Relaxed point defects in SnS (Cmcm)

Each is one defect in a periodic cell, named by the atoms that it adds and removes. Nearby atoms may have rearranged, and its site needn't be the most stable one. Unless it was free, the lattice is the bulk crystal's, which may come from another functional.

One S vacancy (S23Sn24, charge -2), relaxed in r2SCAN+rVV10:
47
Lattice="0 -11.5654 0 -6.0933 -5.7827 8.126 -6.0933 -5.7827 -8.126" pbc="T T T"
Sn -6.466 -15.912 -6.739
S -4.33 -15.463 -5.209
S -6.164 -9.739 -5.186
Sn -5.91 -7.172 -5.057
Sn -3.918 -12.994 -5.012
Sn -7.825 -12.906 -4.882
S -8.276 -15.52 -4.843
S -4.049 -7.543 -3.167
Sn -6.237 -15.974 -2.993
S -6.073 -13.393 -2.99
Sn -4.134 -10.099 -2.977
S -8.117 -7.737 -3.037
Sn -8.393 -10.324 -2.803
S -2.199 -9.77 -1.179
Sn -9.634 -18.297 -1.062
S -6.011 -9.793 -1.112
S -4.08 -3.982 -1.065
S -8.082 -15.596 -0.989
Sn -3.833 -12.982 -0.963
Sn -5.759 -7.228 -1.007
Sn -7.936 -13.062 -0.937
S -10.99 -20.465 -0.676
Sn -1.208 -7.582 -0.029
Sn -8.85 -10.122 0.341
S -2.026 -13.396 0.913
S -10.226 -13.31 0.905
S -8.071 -7.688 0.863
S -6.028 -13.383 0.969
S -4.024 -7.641 1.007
Sn -6.275 -15.952 1.1
Sn -10.38 -15.876 1.13
Sn -4.325 -10.205 1.063
Sn -2.144 -4.374 1.119
S -8.211 -15.487 2.901
Sn -7.944 -12.866 2.987
S -6.114 -9.727 2.994
Sn -5.814 -7.182 3.038
S -4.027 -4.021 3.008
Sn -3.919 -13.035 3.154
S -6.103 -13.247 4.779
S -8.194 -19.18 4.942
Sn -4.338 -10.098 5.018
S -4.071 -7.531 5.128
Sn -6.276 -15.755 5.25
Sn -8.245 -10.182 5.252
S -6.234 -9.676 6.997
Sn -5.946 -7.105 7.165
